Relaxed structures: R-3 CaSnO3(0001) on R-3c Al2O3(0001)

3 cells of CaSnO3(0001) on 4 of Al2O3(0001), with [1-100] along [1-210]; the film is strained by −0.4% and −0.4% in the plane and +0.3% along its normal. The learned potential PET-MAD placed the film on the substrate, for up to three pairs of terminations. DFT then relaxed up to 6 Å on each side of the interface, with the rest of the substrate held and the rest of the film rigid, and the same atoms of each slab alone.

The interface (64 Al, 24 Ca, 168 O and 24 Sn atoms), relaxed in r2SCAN+rVV10:
280
Lattice="9.4981 0 0 -4.7491 8.2256 0 0 0 50.4" pbc="T T F"
Al 0.001 2.742 7.031
Al 4.75 2.742 7.031
Al -2.374 6.855 7.031
Al 2.375 6.855 7.031
O 3.249 0.062 7.224
O 7.998 0.062 7.224
O 0.804 1.268 7.224
O 5.553 1.268 7.224
O 3.071 2.781 7.223
O 7.82 2.781 7.223
O 0.875 4.175 7.224
O 5.624 4.175 7.224
O -1.571 5.381 7.224
O 3.178 5.381 7.224
O 0.697 6.894 7.223
O 5.446 6.894 7.223
Al 2.375 1.37 8.106
Al 7.124 1.37 8.106
Al 0 5.483 8.106
Al 4.749 5.483 8.106
Al 0 0 8.37
Al 4.749 0 8.37
Al -2.374 4.112 8.37
Al 2.375 4.112 8.37
O 1.637 0.089 9.37
O 6.386 0.089 9.37
O 3.853 1.371 9.371
O 8.602 1.371 9.371
O 1.634 2.649 9.37
O 6.383 2.649 9.37
O -0.737 4.202 9.37
O 4.012 4.202 9.37
O 1.478 5.484 9.371
O 6.227 5.484 9.371
O -0.74 6.762 9.37
O 4.009 6.762 9.37
Al 0 2.741 10.245
Al 4.749 2.741 10.245
Al -2.375 6.854 10.245
Al 2.375 6.854 10.245
Al 2.374 1.371 10.702
Al 7.123 1.371 10.702
Al 0 5.484 10.702
Al 4.749 5.484 10.702
O 0.727 1.482 11.547
O 5.476 1.482 11.547
O -1.454 2.742 11.547
O 3.295 2.742 11.547
O 0.727 4.001 11.547
O 5.476 4.001 11.547
O -1.647 5.595 11.547
O 3.102 5.595 11.547
O -3.829 6.855 11.547
O 0.92 6.855 11.547
O -1.647 8.114 11.547
O 3.102 8.114 11.547
Al 0 0 12.386
Al 4.749 0 12.386
Al -2.375 4.113 12.386
Al 2.375 4.113 12.386
Al 0 2.742 12.868
Al 4.749 2.742 12.868
Al -2.375 6.855 12.868
Al 2.374 6.855 12.868
O 1.454 0 13.706
O 6.203 0 13.706
O -0.727 1.26 13.706
O 4.022 1.26 13.706
O 1.647 2.853 13.706
O 6.396 2.853 13.706
O -0.92 4.113 13.706
O 3.829 4.113 13.706
O -3.102 5.372 13.706
O 1.647 5.372 13.706
O -0.727 6.966 13.706
O 4.022 6.966 13.706
Al 2.374 1.371 14.544
Al 7.124 1.371 14.544
Al 0 5.484 14.544
Al 4.749 5.484 14.544
Al 0 0 15.027
Al 4.749 0 15.027
Al -2.375 4.113 15.027
Al 2.375 4.113 15.027
O 3.102 0.111 15.865
O 7.851 0.111 15.865
O 0.92 1.371 15.865
O 5.669 1.371 15.865
O 3.102 2.631 15.865
O 7.851 2.631 15.865
O 0.727 4.224 15.865
O 5.476 4.224 15.865
O -1.454 5.484 15.865
O 3.295 5.484 15.865
O 0.727 6.743 15.865
O 5.476 6.743 15.865
Al 0 2.742 16.703
Al 4.749 2.742 16.703
Al -2.375 6.855 16.703
Al 2.374 6.855 16.703
Al 2.374 1.371 17.186
Al 7.124 1.371 17.186
Al 0 5.484 17.186
Al 4.749 5.484 17.186
O -0.727 1.482 18.024
O 4.022 1.482 18.024
O 1.454 2.742 18.024
O 6.203 2.742 18.024
O -0.727 4.001 18.024
O 4.022 4.001 18.024
O -3.102 5.595 18.024
O 1.647 5.595 18.024
O -0.92 6.855 18.024
O 3.829 6.855 18.024
O -3.102 8.114 18.024
O 1.647 8.114 18.024
Al 4.734 0.032 18.895
Al -2.375 4.113 18.858
Al 2.354 4.083 18.895
Al -4.713 8.223 18.895
Al 2.374 6.855 19.154
Al -0.019 2.743 19.376
Al 4.759 2.759 19.376
Al -2.365 6.837 19.376
O 3.305 0.005 20.192
O 0.727 1.249 20.193
O 5.476 1.281 20.224
O 7.823 2.823 20.206
O 3.092 2.859 20.192
O 0.902 4.103 20.224
O 5.656 4.155 20.204
O -1.605 5.362 20.204
O 3.082 5.489 20.246
O 0.837 6.925 20.246
O -4.003 6.956 20.224
O 3.203 8.152 20.246
Al 2.375 1.371 21.144
Al 7.097 1.425 21.308
Al -0.034 5.435 21.308
Al 4.808 5.48 21.308
Al -2.376 4.114 21.423
Al 0.026 0.013 21.539
Al 4.725 0.017 21.54
Al 2.372 4.084 21.539
Al 2.374 6.855 21.518
O 6.362 0.034 22.306
O 8.646 1.356 22.339
O 3.975 4.173 22.34
O 1.54 5.493 22.305
O -0.749 6.81 22.34
O 3.972 6.813 22.306
O 1.606 0.114 22.386
O 3.848 1.334 22.386
O 1.669 2.665 22.386
O 6.36 2.766 22.423
O -0.827 4.125 22.422
O 6.338 5.448 22.423
Al 0.028 2.703 22.998
Al 4.701 2.737 22.998
Al -2.355 6.899 22.998
Ca 2.374 6.856 24.196
Ca 2.374 1.371 24.288
Ca -2.375 4.114 24.33
O 0.385 2.477 24.784
O 4.326 2.541 24.784
O -2.338 7.322 24.784
O 7.065 2.106 25.228
O 2.305 4.842 25.191
O -0.607 5.067 25.228
O 5.414 5.168 25.228
O 4.152 7.802 25.191
O 0.665 7.922 25.191
Sn 8.686 1.347 26.108
Sn 3.946 4.144 26.108
Sn -0.76 6.85 26.108
Sn 5.58 1.347 26.364
Sn 0.793 4.161 26.364
Sn 5.499 6.833 26.364
O 4.04 0.34 27.31
O 0.648 0.445 27.311
O 2.435 3.33 27.31
O -0.535 2.98 27.384
O 5.222 3.087 27.384
O -2.313 6.274 27.384
O 7.214 0.729 27.5
O 4.147 5.728 27.499
O 0.511 5.884 27.499
Ca -2.375 4.114 28.282
Ca 2.374 1.372 28.392
Ca 2.374 6.856 28.351
Ca -0.793 1.375 29.246
Ca 3.961 4.113 29.246
Ca -0.794 6.853 29.246
O 3.859 2.037 30.171
O 1.056 2.325 30.171
O 6.957 2.495 30.172
O -0.89 4.778 30.171
O 5.805 5.066 30.171
O 2.207 5.237 30.172
O 3.859 7.52 30.171
O 1.057 7.808 30.171
O -2.542 7.979 30.172
Sn 5.541 1.372 31.145
Sn 0.792 4.113 31.145
Sn -3.958 6.855 31.145
Sn 2.374 1.371 31.53
Sn -2.375 4.113 31.53
Sn 2.374 6.855 31.53
O 0.958 0.249 32.504
O 6.86 0.417 32.504
O 4.055 0.705 32.503
O 5.707 2.991 32.504
O 2.111 3.159 32.504
O -0.694 3.447 32.503
O 0.958 5.732 32.504
O -2.638 5.901 32.504
O 4.055 6.189 32.503
Ca -0.791 1.37 33.449
Ca 3.958 4.112 33.449
Ca -0.791 6.854 33.449
Ca 5.54 1.371 34.326
Ca 0.791 4.113 34.326
Ca -3.958 6.855 34.326
O 0.693 2.037 35.272
O 7.388 2.325 35.272
O 3.79 2.495 35.273
O 5.442 4.778 35.272
O 2.639 5.066 35.272
O -0.959 5.237 35.273
O 0.693 7.52 35.272
O -2.11 7.808 35.272
O 3.79 7.979 35.273
Sn 2.375 1.372 36.246
Sn -2.375 4.113 36.246
Sn 2.374 6.855 36.246
Sn -0.792 1.371 36.631
Sn 3.958 4.113 36.631
Sn -0.792 6.855 36.631
O 7.29 0.249 37.604
O 3.694 0.417 37.605
O 0.889 0.705 37.604
O 2.541 2.991 37.604
O -1.055 3.159 37.605
O 5.638 3.447 37.604
O -2.208 5.732 37.604
O 3.694 5.901 37.605
O 0.889 6.189 37.604
Ca 5.541 1.37 38.55
Ca 0.792 4.112 38.55
Ca -3.958 6.854 38.55
Ca 2.375 1.37 39.421
Ca -2.374 4.112 39.421
Ca 2.375 6.853 39.421
O 7.057 2.044 40.378
O 4.202 2.346 40.376
O 0.617 2.463 40.377
O 2.308 4.786 40.378
O -0.547 5.088 40.376
O 5.366 5.205 40.377
O -2.441 7.528 40.378
O 4.202 7.83 40.376
O 0.617 7.947 40.377
Sn -0.791 1.37 41.452
Sn 3.958 4.112 41.452
Sn -0.791 6.853 41.452
Sn 5.542 1.369 41.665
Sn 0.793 4.111 41.665
Sn -3.956 6.853 41.665
O 4.138 0.304 42.692
O 0.57 0.375 42.693
O 7.166 0.687 42.692
O -0.611 3.046 42.692
O 5.319 3.117 42.693
O 2.417 3.429 42.692
O 4.138 5.788 42.692
O 0.57 5.859 42.693
O -2.332 6.171 42.692
Ca 2.375 1.369 43.374
Ca -2.374 4.111 43.374
Ca 2.375 6.852 43.374

The strained slab of R-3 CaSnO3(0001) alone (24 Ca, 72 O and 24 Sn atoms), relaxed in r2SCAN+rVV10:
120
Lattice="9.4981 0 0 -4.7491 8.2256 0 0 0 32" pbc="T T F"
Ca 2.374 1.373 6.56
Ca -2.374 4.115 6.56
Ca 2.375 6.856 6.56
O 7.085 2.042 7.184
O 0.599 2.444 7.182
O 4.19 2.375 7.183
O 2.335 4.783 7.183
O -0.559 5.117 7.183
O 5.348 5.185 7.183
O -2.414 7.526 7.183
O 0.599 7.927 7.183
O 4.19 7.859 7.183
Sn -0.791 1.373 8.221
Sn 3.958 4.114 8.221
Sn -0.792 6.857 8.221
Sn 5.541 1.373 8.425
Sn 0.791 4.114 8.425
Sn -3.957 6.856 8.425
O 4.129 0.285 9.501
O 0.556 0.397 9.5
O 7.189 0.693 9.501
O -0.621 3.027 9.501
O 5.305 3.139 9.5
O 2.439 3.435 9.501
O 4.129 5.769 9.501
O 0.556 5.881 9.5
O -2.31 6.177 9.501
Ca 2.375 1.372 10.474
Ca -2.374 4.114 10.474
Ca 2.375 6.856 10.474
Ca -0.791 1.372 11.344
Ca 3.958 4.114 11.344
Ca -0.791 6.856 11.344
O 3.86 2.037 12.283
O 1.058 2.325 12.284
O 6.958 2.496 12.284
O -0.889 4.779 12.283
O 5.806 5.067 12.284
O 2.208 5.238 12.284
O 3.86 7.521 12.283
O 1.058 7.809 12.284
O -2.541 7.98 12.284
Sn 5.541 1.372 13.257
Sn 0.792 4.114 13.257
Sn -3.957 6.856 13.257
Sn 2.376 1.372 13.642
Sn -2.374 4.114 13.642
Sn 2.375 6.855 13.642
O 0.959 0.249 14.616
O 6.861 0.417 14.616
O 4.056 0.705 14.615
O 5.708 2.991 14.616
O 2.112 3.159 14.616
O -0.693 3.447 14.615
O 0.959 5.733 14.616
O -2.637 5.901 14.616
O 4.056 6.189 14.615
Ca -0.79 1.371 15.561
Ca 3.959 4.113 15.561
Ca -0.79 6.854 15.561
Ca 5.541 1.372 16.438
Ca 0.792 4.114 16.438
Ca -3.957 6.855 16.438
O 0.694 2.037 17.384
O 7.389 2.325 17.384
O 3.792 2.496 17.385
O 5.443 4.779 17.384
O 2.64 5.067 17.384
O -0.958 5.238 17.385
O 0.694 7.521 17.384
O -2.109 7.809 17.384
O 3.791 7.98 17.385
Sn 2.376 1.372 18.358
Sn -2.374 4.114 18.358
Sn 2.376 6.856 18.358
Sn -0.791 1.372 18.743
Sn 3.958 4.114 18.743
Sn -0.791 6.855 18.743
O 7.291 0.249 19.717
O 3.695 0.417 19.717
O 0.89 0.705 19.716
O 2.542 2.991 19.717
O -1.054 3.159 19.717
O 5.639 3.447 19.716
O -2.207 5.733 19.717
O 3.695 5.901 19.717
O 0.89 6.189 19.716
Ca 5.542 1.371 20.662
Ca 0.793 4.113 20.662
Ca -3.957 6.854 20.662
Ca 2.376 1.37 21.533
Ca -2.373 4.112 21.533
Ca 2.376 6.854 21.533
O 7.058 2.044 22.49
O 4.203 2.347 22.488
O 0.618 2.463 22.489
O 2.309 4.786 22.49
O -0.546 5.088 22.488
O 5.367 5.205 22.489
O -2.44 7.528 22.49
O 4.203 7.83 22.488
O 0.618 7.947 22.489
Sn -0.79 1.37 23.564
Sn 3.959 4.112 23.564
Sn -0.79 6.854 23.564
Sn 5.543 1.37 23.777
Sn 0.794 4.112 23.777
Sn -3.955 6.854 23.777
O 4.139 0.305 24.804
O 0.571 0.375 24.805
O 7.167 0.687 24.804
O -0.61 3.047 24.804
O 5.32 3.117 24.805
O 2.418 3.429 24.804
O 4.139 5.788 24.804
O 0.571 5.859 24.805
O -2.331 6.171 24.804
Ca 2.376 1.369 25.486
Ca -2.373 4.111 25.486
Ca 2.376 6.853 25.486
